Relaxed structures from a DFT study of Sc on Al's site at the intrinsic stacking fault on (111) in AlAs (F-43m)

They can include metastable forms and reference structures, such as a clean host or a free molecule. Learned potentials proposed many of the starting structures, and made any amorphous part.

A guest at one site (Al95As96Sc), relaxed in r2SCAN:
192
Lattice="12.0466 -6.9551 0 0 13.9102 0 0 0 26.2534" pbc="T T T"
As 6.023 -3.477 2.442
As 10.041 -3.479 2.447
As 0 0 2.446
As 4.015 0 2.446
As 8.03 0.001 2.442
As 2.008 3.477 2.446
As 6.021 3.476 2.447
As 10.04 3.478 2.442
As 0 6.954 2.442
As 4.016 6.954 2.442
As 8.032 6.956 2.442
As 2.008 10.435 2.447
Al 8.03 -4.636 3.259
Al 2.008 -1.157 3.267
Al 6.024 -1.159 3.262
Al 10.038 -1.159 3.259
Al 0.002 2.317 3.267
Al 4.014 2.317 3.267
Al 8.032 2.319 3.259
Al 2.008 5.796 3.262
Al 6.025 5.796 3.259
Al 10.039 5.796 3.262
Al 0 9.272 3.259
Al 4.015 9.272 3.259
As 8.028 -4.634 5.716
As 2.008 -1.156 5.727
As 6.023 -1.159 5.72
As 10.035 -1.158 5.716
As 0.003 2.317 5.727
As 4.013 2.317 5.727
As 8.034 2.321 5.716
As 2.008 5.795 5.72
As 6.027 5.798 5.716
As 10.04 5.796 5.72
As 0.001 9.27 5.716
As 4.015 9.27 5.716
Al 10.034 -5.793 6.533
Al 8.03 -2.318 6.539
Al 12.042 -2.315 6.532
Al 6.028 1.162 6.532
Al 10.039 1.159 6.536
Al 4.021 4.64 6.532
Al 8.033 4.638 6.539
Al 2.008 8.113 6.539
Al 6.024 8.115 6.536
Al 0 11.586 6.533
Al 4.016 11.586 6.533
Al 2.008 1.159 6.562
As 10.027 -5.79 8.987
As 8.03 -2.318 8.999
As 12.035 -2.311 8.987
As 2.008 1.159 9.032
As 6.036 1.166 8.987
As 10.039 1.159 8.993
As 4.027 4.644 8.987
As 8.033 4.638 8.999
As 2.008 8.113 8.999
As 6.023 8.114 8.993
As -0.001 11.579 8.988
As 4.016 11.579 8.987
Al 10.037 -3.476 9.825
Al 4.045 -0.017 9.803
Al 8.036 0 9.824
Al 12.044 0.004 9.824
Al 2.008 3.512 9.803
Al 6.026 3.479 9.825
Al 10.037 3.474 9.824
Al 12.018 6.939 9.803
Al 4.018 6.959 9.824
Al 8.027 6.956 9.824
Al 2.008 10.43 9.825
Al 6.026 10.429 9.824
As 4.146 -0.075 12.248
As 2.008 3.629 12.248
As 11.916 6.88 12.248
As 10.044 -3.481 12.294
As 8.06 -0.008 12.291
As 12.039 0.029 12.291
As 6.018 3.475 12.294
As 10.017 3.457 12.291
As 8.003 6.947 12.291
As 4.023 6.984 12.291
As 2.008 10.439 12.294
As 6.045 10.412 12.291
Al 8.036 -2.322 13.119
Al 12.03 -2.277 13.12
Sc 2.008 1.16 13.06
Al 6.067 1.153 13.12
Al 10.039 1.159 13.128
Al 8.026 4.634 13.119
Al 12.019 4.602 13.12
Al 4.032 4.678 13.12
Al 2.008 8.12 13.119
Al 6.023 8.114 13.128
Al 9.995 8.108 13.12
Al 4.043 11.557 13.12
As 4.018 -2.319 15.588
As 8.031 -2.319 15.587
As 6.025 1.157 15.588
As 10.039 1.159 15.593
As 0.001 4.64 15.588
As 4.015 4.639 15.588
As 8.031 4.637 15.587
As 12.044 4.636 15.588
As 2.008 8.114 15.587
As 6.023 8.114 15.593
As 10.037 8.112 15.588
As 2.008 1.159 15.672
Al 6.025 -3.478 16.41
Al 10.039 -3.478 16.405
Al 4.025 -0.006 16.429
Al 8.032 -0.001 16.41
Al 2.008 3.488 16.429
Al 6.024 3.478 16.405
Al 10.038 3.477 16.41
Al 12.037 6.95 16.429
Al 0.001 6.956 16.41
Al 4.015 6.956 16.41
Al 8.03 6.954 16.41
Al 2.008 10.432 16.405
As 6.026 -3.478 18.869
As 10.04 -3.478 18.864
As 4.025 -0.006 18.884
As 8.032 -0.002 18.869
As 2.008 3.489 18.884
As 6.022 3.477 18.864
As 10.036 3.477 18.869
As 12.036 6.949 18.884
As 0.001 6.957 18.869
As 4.014 6.957 18.869
As 8.03 6.953 18.869
As 2.008 10.433 18.864
Al 8.033 -4.638 19.685
Al 2.008 -1.16 19.687
Al 6.031 -1.164 19.696
Al 10.041 -1.16 19.685
Al 0 2.318 19.687
Al 4.016 2.318 19.687
Al 8.029 2.317 19.685
Al 2.008 5.804 19.696
Al 6.021 5.795 19.685
Al 10.031 5.791 19.697
Al 0 9.275 19.685
Al 4.016 9.275 19.685
As 8.032 -4.638 22.144
As 2.008 -1.16 22.146
As 10.04 -1.16 22.144
As 0 2.318 22.146
As 4.016 2.318 22.146
As 8.03 2.317 22.144
As 6.022 5.795 22.144
As 0 9.274 22.144
As 4.015 9.274 22.144
As 6.027 -1.162 22.153
As 2.008 5.8 22.153
As 10.035 5.793 22.153
Al 10.039 -5.796 22.964
Al 4.016 -2.319 22.964
Al 8.035 -2.321 22.966
Al 2.008 1.159 22.963
Al 6.023 1.159 22.964
Al 10.039 1.159 22.961
Al 0 4.637 22.964
Al 4.015 4.637 22.964
Al 8.028 4.634 22.966
Al 2.008 8.118 22.966
Al 6.023 8.114 22.961
Al 0 11.592 22.964
As 10.039 -5.796 25.422
As 4.015 -2.318 25.422
As 8.033 -2.32 25.424
As 2.008 1.159 25.422
As 6.023 1.159 25.422
As 10.039 1.159 25.42
As 0 4.636 25.422
As 4.015 4.636 25.422
As 8.029 4.635 25.424
As 2.008 8.117 25.424
As 6.023 8.114 25.419
As 0 11.592 25.422
Al 6.024 -3.478 26.238
Al 10.041 -3.479 26.242
Al 0 0 26.241
Al 4.015 0 26.24
Al 8.031 0 26.238
Al 2.008 3.477 26.24
Al 6.022 3.476 26.242
Al 10.039 3.477 26.238
Al 0 6.955 26.238
Al 4.016 6.955 26.238
Al 8.031 6.955 26.238
Al 2.008 10.435 26.242

A guest at one site (Al95As96Sc), relaxed in r2SCAN:
192
Lattice="12.0466 -6.9551 0 0 13.9102 0 0 0 26.2534" pbc="T T T"
As 6.016 -3.473 2.435
As 10.039 -3.479 2.44
As 0.001 0 2.444
As 4.015 0 2.44
As 8.032 0 2.445
As 2.008 3.477 2.44
As 6.032 3.482 2.435
As 10.04 3.478 2.44
As 0.001 6.946 2.435
As 4.016 6.955 2.445
As 8.032 6.955 2.44
As 2.008 10.433 2.44
Al 8.023 -4.632 3.244
Al 4.025 2.323 3.244
Al 0.001 9.263 3.244
Al 2.009 -1.16 3.262
Al 6.022 -1.158 3.261
Al 10.039 -1.162 3.261
Al 0.001 2.319 3.262
Al 8.034 2.319 3.261
Al 2.009 5.793 3.261
Al 6.026 5.798 3.261
Al 10.039 5.795 3.262
Al 4.014 9.274 3.261
As 8.013 -4.627 5.696
As 2.007 -1.159 5.721
As 6.02 -1.157 5.721
As 10.039 -1.164 5.721
As 0 2.317 5.721
As 4.034 2.329 5.696
As 8.036 2.32 5.721
As 2.009 5.791 5.721
As 6.027 5.798 5.721
As 10.04 5.796 5.721
As 0 9.252 5.696
As 4.012 9.275 5.721
Al 10.016 -5.782 6.512
Al 4.014 -2.318 6.543
Al 8.027 -2.316 6.537
Al 2.032 1.173 6.512
Al 6.028 1.162 6.537
Al 10.039 1.154 6.537
Al 0 4.635 6.543
Al 4.02 4.639 6.537
Al 8.033 4.637 6.543
Al 2.008 8.109 6.537
Al 6.019 8.117 6.537
Al 0.001 11.564 6.512
As 9.93 -5.733 8.955
As 4.011 -2.316 9.004
As 8.012 -2.302 8.997
As 10.035 1.134 8.997
As 2.117 1.222 8.955
As 6.047 1.168 8.997
As 0 4.631 9.004
As 8.036 4.639 9.004
As 4.035 4.653 8.997
As 2.013 8.089 8.997
As 6 8.123 8.997
As 0 11.466 8.955
Al 6.018 -3.474 9.829
Al 10.014 -3.45 9.825
Sc 0 0 9.834
Al 4.052 0.008 9.825
Al 8.031 0 9.83
Al 10.028 3.442 9.825
Al 2.034 3.505 9.825
Al 6.03 3.481 9.829
Al 0.001 6.948 9.829
Al 4.016 6.955 9.83
Al 7.995 6.963 9.825
Al 2.019 10.397 9.825
As 6.023 -3.478 12.296
As 10.037 -3.478 12.295
As 4.016 0.002 12.295
As 8.031 0 12.296
As 2.01 3.477 12.295
As 6.023 3.477 12.296
As 10.04 3.476 12.295
As 0 6.955 12.296
As 4.016 6.955 12.296
As 8.03 6.957 12.296
As 2.006 10.431 12.295
As 0 0 12.427
Al 4.015 -2.318 13.121
Al 8.031 -2.318 13.123
Al 6.024 1.159 13.123
Al 10.038 1.158 13.123
Al 0 4.636 13.121
Al 4.016 4.638 13.123
Al 8.031 4.637 13.121
Al 2.009 8.113 13.123
Al 6.022 8.114 13.123
Al 10.021 -5.786 13.157
Al 2.025 1.169 13.156
Al 0 11.572 13.156
As 10.027 -5.789 15.616
As 4.014 -2.317 15.589
As 8.029 -2.317 15.589
As 2.02 1.166 15.616
As 6.026 1.16 15.589
As 10.039 1.157 15.589
As 0 4.634 15.589
As 4.018 4.638 15.589
As 8.033 4.638 15.589
As 2.008 8.112 15.589
As 6.021 8.115 15.589
As 0 11.578 15.616
Al 6.022 -3.477 16.407
Al 10.036 -3.47 16.418
Al 0 0 16.403
Al 4.024 -0.001 16.417
Al 8.031 0 16.408
Al 2.011 3.485 16.418
Al 6.025 3.478 16.407
Al 10.034 3.471 16.418
Al 0 6.953 16.407
Al 4.016 6.955 16.408
Al 8.023 6.954 16.418
Al 2.013 10.426 16.418
As 6.024 -3.478 18.866
As 10.039 -3.474 18.873
As 0 0 18.864
As 4.019 -0.002 18.873
As 8.031 0 18.866
As 2.008 3.481 18.873
As 6.023 3.477 18.866
As 10.036 3.476 18.873
As 0 6.956 18.866
As 4.016 6.955 18.866
As 8.028 6.953 18.873
As 2.011 10.431 18.873
Al 8.031 -4.637 19.686
Al 2.007 -1.159 19.684
Al 6.026 -1.161 19.687
Al 10.039 -1.156 19.687
Al 0 2.317 19.684
Al 4.016 2.319 19.686
Al 8.029 2.317 19.687
Al 2.008 5.799 19.687
Al 6.021 5.794 19.687
Al 10.04 5.796 19.685
Al 0 9.273 19.686
Al 4.019 9.272 19.687
As 8.031 -4.637 22.144
As 2.007 -1.159 22.142
As 6.025 -1.16 22.145
As 10.039 -1.158 22.145
As 0 2.317 22.142
As 4.016 2.318 22.144
As 8.03 2.317 22.145
As 2.008 5.797 22.145
As 6.022 5.795 22.145
As 10.04 5.796 22.142
As 0 9.273 22.144
As 4.017 9.272 22.145
Al 10.04 -5.796 22.961
Al 4.015 -2.318 22.958
Al 8.032 -2.318 22.962
Al 2.008 1.159 22.961
Al 6.023 1.158 22.962
Al 10.039 1.16 22.962
Al 0 4.636 22.958
Al 4.015 4.637 22.962
Al 8.032 4.637 22.958
Al 2.009 8.115 22.962
Al 6.024 8.114 22.962
Al 0.001 11.592 22.961
As 10.04 -5.796 25.419
As 4.014 -2.317 25.415
As 8.032 -2.318 25.42
As 2.008 1.159 25.419
As 6.024 1.159 25.42
As 10.039 1.159 25.42
As 0.001 4.634 25.415
As 4.016 4.637 25.42
As 8.034 4.638 25.415
As 2.009 8.114 25.42
As 6.024 8.114 25.42
As 0.001 11.592 25.419
Al 6.021 -3.476 26.232
Al 10.04 -3.478 26.236
Al 0.001 0 26.239
Al 4.016 -0.001 26.236
Al 8.032 0 26.239
Al 2.008 3.477 26.236
Al 6.027 3.479 26.232
Al 10.039 3.478 26.236
Al 0.001 6.951 26.232
Al 4.016 6.955 26.239
Al 8.032 6.955 26.236
Al 2.009 10.433 26.236

A guest at one site (Al95As96Sc), relaxed in r2SCAN:
192
Lattice="12.0466 -6.9551 0 0 13.9102 0 0 0 26.2534" pbc="T T T"
As 6.027 -3.479 2.449
As 10.04 -3.478 2.448
As 0.001 0 2.447
As 4.016 0 2.448
As 8.032 0 2.444
As 2.008 3.477 2.448
As 6.022 3.476 2.449
As 10.04 3.478 2.448
As 0.001 6.958 2.449
As 4.016 6.955 2.444
As 8.032 6.955 2.448
As 2.008 10.433 2.448
Al 8.034 -4.638 3.268
Al 2.008 -1.159 3.266
Al 6.025 -1.159 3.263
Al 10.039 -1.159 3.263
Al 0.001 2.318 3.266
Al 4.015 2.317 3.268
Al 8.032 2.318 3.263
Al 2.009 5.796 3.263
Al 6.024 5.796 3.263
Al 10.04 5.796 3.266
Al 0.001 9.276 3.268
Al 4.017 9.273 3.263
As 8.034 -4.638 5.726
As 2.008 -1.159 5.725
As 6.024 -1.159 5.721
As 10.039 -1.159 5.72
As 0 2.318 5.725
As 4.014 2.317 5.727
As 8.032 2.318 5.721
As 2.009 5.796 5.721
As 6.023 5.796 5.72
As 10.04 5.796 5.725
As 0 9.276 5.726
As 4.016 9.273 5.72
Al 10.041 -5.797 6.547
Al 4.017 -2.319 6.537
Al 8.031 -2.318 6.538
Al 2.006 1.158 6.547
Al 6.024 1.16 6.539
Al 10.039 1.158 6.539
Al 0 4.638 6.537
Al 4.017 4.637 6.539
Al 8.03 4.636 6.537
Al 2.008 8.113 6.539
Al 6.023 8.115 6.538
Al 0 11.594 6.547
As 10.041 -5.797 9.007
As 4.018 -2.32 8.993
As 8.029 -2.317 8.995
As 2.006 1.158 9.007
As 6.025 1.16 8.995
As 10.039 1.157 8.995
As 0 4.64 8.993
As 4.018 4.638 8.995
As 8.028 4.635 8.993
As 2.008 8.112 8.995
As 6.021 8.115 8.995
As 0 11.594 9.007
Al 6.024 -3.478 9.824
Al 10.038 -3.472 9.816
Al 0 0 9.846
Al 4.02 -0.003 9.817
Al 8.031 0 9.822
Al 2.008 3.483 9.817
Al 6.023 3.477 9.824
Al 10.034 3.474 9.816
Al 0 6.956 9.824
Al 4.016 6.955 9.822
Al 8.026 6.953 9.816
Al 2.012 10.429 9.816
As 6.025 -3.479 12.291
As 10.038 -3.463 12.279
As -0.001 0 12.324
As 4.027 -0.007 12.279
As 8.031 0 12.287
As 2.008 3.492 12.279
As 6.021 3.476 12.291
As 10.026 3.47 12.279
As 8.018 6.948 12.279
As 0 6.957 12.291
As 4.015 6.955 12.287
As 2.02 10.425 12.279
Al 10.009 -5.779 13.093
Al 4.018 -2.32 13.116
Al 8.029 -2.315 13.117
Al 2.036 1.176 13.093
Al 6.027 1.158 13.117
Al 10.036 1.155 13.117
Al -0.001 4.64 13.116
Al 4.017 4.64 13.117
Al 8.028 4.635 13.116
Al 2.01 8.11 13.117
Al 6.018 8.113 13.117
Al -0.001 11.557 13.093
As 9.906 -5.719 15.537
As 2.14 1.235 15.538
As 0 11.439 15.538
As 4.011 -2.316 15.584
As 8.01 -2.298 15.584
As 10.032 1.131 15.584
As 6.051 1.167 15.584
As 0 4.632 15.584
As 8.035 4.639 15.584
As 4.036 4.657 15.584
As 2.015 8.086 15.584
As 5.995 8.122 15.584
Sc 0 0 16.335
Al 6.018 -3.475 16.405
Al 10.014 -3.442 16.405
Al 4.059 0.004 16.406
Al 8.031 0 16.414
Al 10.021 3.437 16.406
Al 2.033 3.513 16.406
Al 6.028 3.48 16.405
Al 0 6.949 16.405
Al 4.016 6.955 16.414
Al 7.987 6.959 16.405
Al 2.026 10.393 16.406
As 6.022 -3.477 18.865
As 10.039 -3.476 18.866
As 0.001 0 18.949
As 4.017 -0.001 18.866
As 8.032 0 18.872
As 2.008 3.479 18.866
As 6.025 3.478 18.865
As 10.038 3.477 18.866
As 0.001 6.953 18.865
As 4.016 6.955 18.872
As 8.031 6.954 18.866
As 2.009 10.432 18.866
Al 8.03 -4.636 19.683
Al 2.016 -1.164 19.708
Al 6.024 -1.159 19.689
Al 10.04 -1.159 19.688
Al 0.001 2.327 19.707
Al 4.018 2.319 19.683
Al 8.032 2.318 19.689
Al 2.008 5.796 19.689
Al 6.024 5.796 19.688
Al 10.032 5.791 19.707
Al 0.001 9.272 19.683
Al 4.016 9.274 19.689
As 8.033 -4.637 22.143
As 6.026 -1.161 22.148
As 10.041 -1.158 22.147
As 4.016 2.318 22.143
As 8.03 2.318 22.148
As 2.008 5.798 22.148
As 6.023 5.794 22.147
As 0.001 9.274 22.143
As 4.019 9.273 22.148
As 2.019 -1.165 22.162
As 0.001 2.33 22.162
As 10.03 5.79 22.162
Al 10.039 -5.796 22.966
Al 4.024 -2.323 22.975
Al 8.034 -2.319 22.964
Al 2.01 1.159 22.966
Al 6.023 1.158 22.964
Al 10.04 1.161 22.964
Al 0.001 4.645 22.975
Al 4.015 4.636 22.964
Al 8.025 4.632 22.975
Al 2.009 8.116 22.964
Al 6.026 8.113 22.964
Al 0.001 11.591 22.966
As 10.04 -5.796 25.424
As 4.02 -2.321 25.432
As 8.033 -2.319 25.423
As 2.009 1.159 25.425
As 6.023 1.158 25.423
As 10.04 1.16 25.423
As 0.001 4.641 25.432
As 4.016 4.636 25.423
As 8.029 4.634 25.432
As 2.009 8.115 25.423
As 6.026 8.114 25.423
As 0.001 11.591 25.425
Al 6.028 -3.48 26.245
Al 10.04 -3.478 26.243
Al 0.001 0 26.241
Al 4.017 0 26.243
Al 8.032 0 26.239
Al 2.009 3.477 26.243
Al 6.021 3.475 26.245
Al 10.04 3.477 26.243
Al 0.001 6.959 26.245
Al 4.017 6.955 26.239
Al 8.032 6.955 26.243
Al 2.009 10.433 26.243

A guest at one site (Al95As96Sc), relaxed in r2SCAN:
192
Lattice="12.0466 -6.9551 0 0 13.9102 0 0 0 26.2534" pbc="T T T"
Al 4.032 -0.009 0.025
Al 2.008 3.497 0.025
Al 12.031 6.946 0.025
As 6.026 -3.478 2.449
As 10.04 -3.478 2.447
As 8.033 -0.002 2.449
As 6.023 3.477 2.447
As 10.037 3.477 2.449
As 0.001 6.958 2.449
As 4.015 6.958 2.449
As 8.03 6.954 2.449
As 2.008 10.434 2.447
As 4.03 -0.008 2.477
As 2.008 3.494 2.477
As 12.033 6.947 2.477
Al 8.033 -4.638 3.267
Al 12.045 -4.635 3.273
Al 6.035 -1.165 3.283
Al 10.041 -1.159 3.267
Al 4.018 2.32 3.273
Al 8.03 2.317 3.267
Al 2.008 5.809 3.283
Al 6.021 5.796 3.267
Al 10.028 5.79 3.283
Al 0 9.276 3.267
Al 4.017 9.276 3.267
Al 2.008 12.749 3.273
As 8.032 -4.637 5.726
As 2.008 -1.16 5.731
As 6.029 -1.162 5.738
As 10.04 -1.16 5.726
As -0.001 2.319 5.731
As 4.017 2.319 5.731
As 8.03 2.318 5.726
As 2.008 5.802 5.738
As 6.023 5.796 5.726
As 10.034 5.793 5.738
As 0 9.275 5.726
As 4.016 9.275 5.726
Al 10.038 -5.796 6.547
Al 4.017 -2.319 6.547
Al 8.036 -2.321 6.549
Al 2.008 1.159 6.546
Al 6.025 1.159 6.547
Al 10.039 1.159 6.542
Al 0 4.638 6.547
Al 4.016 4.638 6.547
Al 8.027 4.634 6.549
Al 2.008 8.12 6.549
Al 6.024 8.115 6.542
Al 0 11.592 6.547
As 10.039 -5.796 9.004
As 4.016 -2.318 9.004
As 8.034 -2.319 9.006
As 2.008 1.159 9.003
As 6.024 1.159 9.004
As 10.039 1.159 9
As 0 4.637 9.004
As 4.016 4.637 9.004
As 8.03 4.636 9.006
As 2.008 8.117 9.006
As 6.024 8.114 9
As 0.001 11.592 9.004
Al 6.024 -3.478 9.826
Al 10.04 -3.478 9.83
Al 0.001 0 9.827
Al 4.016 0 9.827
Al 8.032 0.001 9.826
Al 2.008 3.478 9.827
Al 6.023 3.477 9.83
Al 10.039 3.477 9.826
Al 0 6.956 9.826
Al 4.017 6.956 9.826
Al 8.031 6.956 9.826
Al 2.008 10.434 9.83
As 10.039 -3.477 12.294
As 0.001 0 12.292
As 4.016 0 12.292
As 8.032 0.001 12.29
As 2.008 3.477 12.292
As 6.024 3.478 12.294
As 10.041 3.476 12.29
As -0.001 6.954 12.29
As 4.018 6.955 12.29
As 8.031 6.957 12.29
As 2.008 10.432 12.294
As 6.023 10.431 12.29
Al 10.039 -5.797 13.115
Al 4.017 -2.318 13.116
Al 8.029 -2.317 13.111
Al 2.008 1.159 13.118
Al 6.024 1.158 13.116
Al 10.039 1.159 13.117
Al 0.001 4.637 13.115
Al 4.016 4.637 13.115
Al 8.035 4.638 13.111
Al 2.008 8.111 13.111
Al 6.024 8.114 13.117
Al 0 11.592 13.116
As 10.04 -5.796 15.58
As 4.015 -2.319 15.58
As 8.024 -2.314 15.575
As 2.008 1.159 15.584
As 6.024 1.16 15.58
As 10.04 1.159 15.584
As 0 4.636 15.58
As 4.017 4.636 15.58
As 8.04 4.641 15.575
As 2.008 8.105 15.575
As 6.024 8.114 15.584
As 0.001 11.592 15.58
Al 6.022 -3.477 16.4
Al 10.031 -3.473 16.384
Al 0 -0.001 16.401
Al 4.017 -0.001 16.401
Al 8.03 0.002 16.4
Al 2.009 3.478 16.401
Al 6.033 3.482 16.384
Al 10.042 3.478 16.4
Al 0 6.953 16.4
Al 4.017 6.953 16.4
Al 8.034 6.957 16.4
Al 2.009 10.422 16.384
As 10.021 -3.467 18.835
As 6.042 3.488 18.835
As 2.008 10.411 18.835
As 6.02 -3.476 18.859
As 0.001 0 18.86
As 4.015 0 18.859
As 8.029 0.002 18.859
As 2.008 3.476 18.859
As 10.043 3.479 18.859
As 0 6.951 18.859
As 4.017 6.951 18.859
As 8.035 6.957 18.859
Al 12.024 -4.623 19.65
Al 8.028 -4.635 19.677
Al 6.023 -1.159 19.68
Al 10.035 -1.157 19.677
Al 4.04 2.332 19.65
Al 8.036 2.32 19.677
Al 2.008 5.794 19.68
Al 6.028 5.798 19.677
Al 10.041 5.796 19.68
Al 0.001 9.269 19.677
Al 4.016 9.268 19.677
Al 2.008 12.724 19.65
As 11.938 -4.574 22.093
As 6.02 -1.157 22.141
As 10.021 -1.143 22.138
As 8.054 2.326 22.138
As 12.043 2.294 22.138
As 4.125 2.381 22.094
As 2.008 5.791 22.141
As 6.042 5.812 22.138
As 10.043 5.798 22.141
As 4.021 9.249 22.138
As 8.008 9.281 22.138
As 2.008 12.625 22.094
Al 8.026 -2.315 22.961
Al 12.024 -2.29 22.958
Sc 2.008 1.159 22.965
Al 6.059 1.165 22.958
Al 10.039 1.159 22.965
Al 8.037 4.64 22.962
Al 12.034 4.603 22.958
Al 4.038 4.665 22.958
Al 2.008 8.108 22.962
Al 6.024 8.114 22.965
Al 10.003 8.12 22.958
Al 4.029 11.558 22.958
As 10.039 -5.797 25.421
As 4.016 -2.318 25.421
As 8.031 -2.318 25.421
As 6.024 1.159 25.421
As 10.039 1.159 25.425
As 0.001 4.637 25.421
As 4.015 4.637 25.421
As 8.032 4.637 25.422
As 2.008 8.114 25.421
As 6.024 8.114 25.425
As 0 11.592 25.421
As 2.008 1.16 25.563
Al 6.024 -3.477 26.243
Al 10.039 -3.477 26.241
Al 8.031 0 26.243
Al 6.024 3.478 26.241
Al 10.039 3.478 26.243
Al 0 6.955 26.243
Al 4.016 6.955 26.243
Al 8.031 6.955 26.243
Al 2.008 10.432 26.241

A guest at one site (Al95As96Sc), relaxed in r2SCAN:
192
Lattice="12.0466 -6.9551 0 0 13.9102 0 0 0 26.2534" pbc="T T T"
As 6.022 -3.476 2.447
As 10.039 -3.477 2.447
As 4.015 0 2.447
As 2.007 3.478 2.447
As 6.024 3.479 2.447
As 10.038 3.479 2.447
As 0 6.955 2.447
As 8.031 6.955 2.447
As 2.008 10.434 2.447
As 8.031 0.001 2.45
As 4.016 6.956 2.45
As 0 0.001 2.588
Al 8.03 -4.636 3.266
Al 2.024 -1.168 3.304
Al 6.023 -1.158 3.269
Al 10.039 -1.159 3.269
Al 0 2.338 3.304
Al 4.016 2.319 3.267
Al 8.031 2.319 3.269
Al 2.008 5.796 3.268
Al 6.023 5.797 3.269
Al 10.022 5.787 3.304
Al 0 9.273 3.266
Al 4.015 9.274 3.269
As 8.031 -4.636 5.726
As 6.025 -1.16 5.728
As 10.039 -1.156 5.728
As 4.015 2.319 5.726
As 8.029 2.319 5.728
As 2.007 5.799 5.728
As 6.022 5.795 5.728
As 0 9.275 5.726
As 4.018 9.274 5.728
As 2.022 -1.166 5.756
As 0 2.335 5.756
As 10.025 5.789 5.756
Al 8.033 -2.318 6.546
Al 6.022 1.158 6.546
Al 10.038 1.162 6.546
Al 4.013 4.638 6.546
Al 2.009 8.117 6.546
Al 6.024 8.114 6.546
Al 10.037 -5.794 6.551
Al 4.027 -2.324 6.562
Al 2.01 1.161 6.551
Al 8.02 4.631 6.561
Al 0 4.651 6.561
Al 0 11.591 6.551
As 10.038 -5.794 9.008
As 4.021 -2.32 9.016
As 8.032 -2.318 9.004
As 2.009 1.161 9.008
As 6.023 1.16 9.004
As 10.039 1.161 9.004
As 0 4.644 9.015
As 4.015 4.638 9.004
As 8.026 4.635 9.015
As 2.008 8.116 9.004
As 6.024 8.115 9.004
As 0 11.592 9.008
Al 6.028 -3.479 9.834
Al 10.039 -3.476 9.831
Al 0 0.001 9.83
Al 4.017 0.001 9.831
Al 8.031 0.001 9.829
Al 2.008 3.48 9.831
Al 6.019 3.476 9.834
Al 10.038 3.478 9.831
Al 0 6.961 9.834
Al 4.016 6.956 9.829
Al 8.03 6.956 9.831
Al 2.009 10.433 9.831
As 6.025 -3.478 12.298
As 10.038 -3.477 12.296
As 0 0.001 12.295
As 4.016 0.001 12.296
As 8.031 0.001 12.294
As 2.008 3.478 12.296
As 6.021 3.477 12.298
As 10.039 3.478 12.296
As 0 6.958 12.298
As 4.015 6.956 12.294
As 8.031 6.957 12.296
As 2.007 10.433 12.296
Al 10.039 -5.795 13.12
Al 4.015 -2.318 13.116
Al 8.032 -2.317 13.12
Al 2.007 1.16 13.12
Al 6.023 1.159 13.121
Al 10.038 1.16 13.12
Al 0 4.637 13.116
Al 4.015 4.638 13.121
Al 8.031 4.637 13.116
Al 2.009 8.115 13.12
Al 6.023 8.114 13.121
Al 0 11.593 13.12
As 10.039 -5.795 15.585
As 4.014 -2.317 15.58
As 8.031 -2.317 15.586
As 2.008 1.16 15.585
As 6.024 1.16 15.586
As 10.038 1.159 15.586
As 0 4.635 15.58
As 4.016 4.638 15.586
As 8.033 4.639 15.58
As 2.008 8.115 15.586
As 6.023 8.115 15.586
As 0 11.593 15.585
Al 6.02 -3.475 16.397
Al 10.039 -3.477 16.4
Al 0 0.001 16.403
Al 4.015 0 16.4
Al 8.031 0.001 16.404
Al 2.007 3.478 16.4
Al 6.027 3.48 16.397
Al 10.039 3.479 16.4
Al 0 6.952 16.397
Al 4.016 6.956 16.404
Al 8.031 6.955 16.4
Al 2.008 10.434 16.4
As 6.015 -3.472 18.853
As 10.038 -3.478 18.858
As 0 0 18.861
As 4.015 0.001 18.858
As 8.031 0 18.862
As 2.008 3.477 18.858
As 6.031 3.483 18.853
As 10.04 3.478 18.858
As 0 6.946 18.852
As 4.015 6.956 18.862
As 8.031 6.956 18.858
As 2.007 10.433 18.858
Al 8.022 -4.631 19.662
Al 2.008 -1.159 19.678
Al 6.021 -1.157 19.678
Al 10.038 -1.161 19.678
Al 0 2.319 19.678
Al 4.024 2.324 19.662
Al 8.034 2.32 19.678
Al 2.008 5.794 19.678
Al 6.025 5.798 19.678
Al 10.038 5.796 19.678
Al 0 9.264 19.662
Al 4.013 9.275 19.678
As 8.013 -4.626 22.114
As 2.007 -1.158 22.138
As 6.02 -1.156 22.138
As 10.038 -1.163 22.138
As 0 2.318 22.138
As 4.033 2.329 22.114
As 8.035 2.32 22.138
As 2.008 5.792 22.138
As 6.026 5.799 22.138
As 10.04 5.797 22.138
As 0 9.253 22.114
As 4.012 9.275 22.138
Al 10.015 -5.782 22.928
Al 2.031 1.173 22.928
Al 0 11.565 22.928
Al 4.014 -2.317 22.959
Al 8.027 -2.315 22.956
Al 6.027 1.162 22.956
Al 10.039 1.155 22.956
Al 0 4.636 22.959
Al 4.02 4.64 22.956
Al 8.032 4.638 22.959
Al 2.008 8.11 22.956
Al 6.019 8.117 22.956
As 9.93 -5.733 25.372
As 4.011 -2.316 25.42
As 8.013 -2.302 25.417
As 10.034 1.136 25.417
As 2.117 1.223 25.372
As 6.046 1.168 25.417
As 0 4.632 25.42
As 8.035 4.64 25.42
As 4.034 4.653 25.417
As 2.012 8.091 25.416
As 6 8.123 25.417
As 0 11.466 25.372
Al 6.018 -3.474 26.241
Al 10.016 -3.449 26.237
Sc 0 0 26.244
Al 4.051 0.006 26.237
Al 8.031 0.001 26.244
Al 10.026 3.444 26.237
Al 2.03 3.506 26.237
Al 6.029 3.481 26.241
Al 0 6.949 26.24
Al 4.015 6.956 26.244
Al 7.995 6.961 26.237
Al 2.021 10.399 26.237
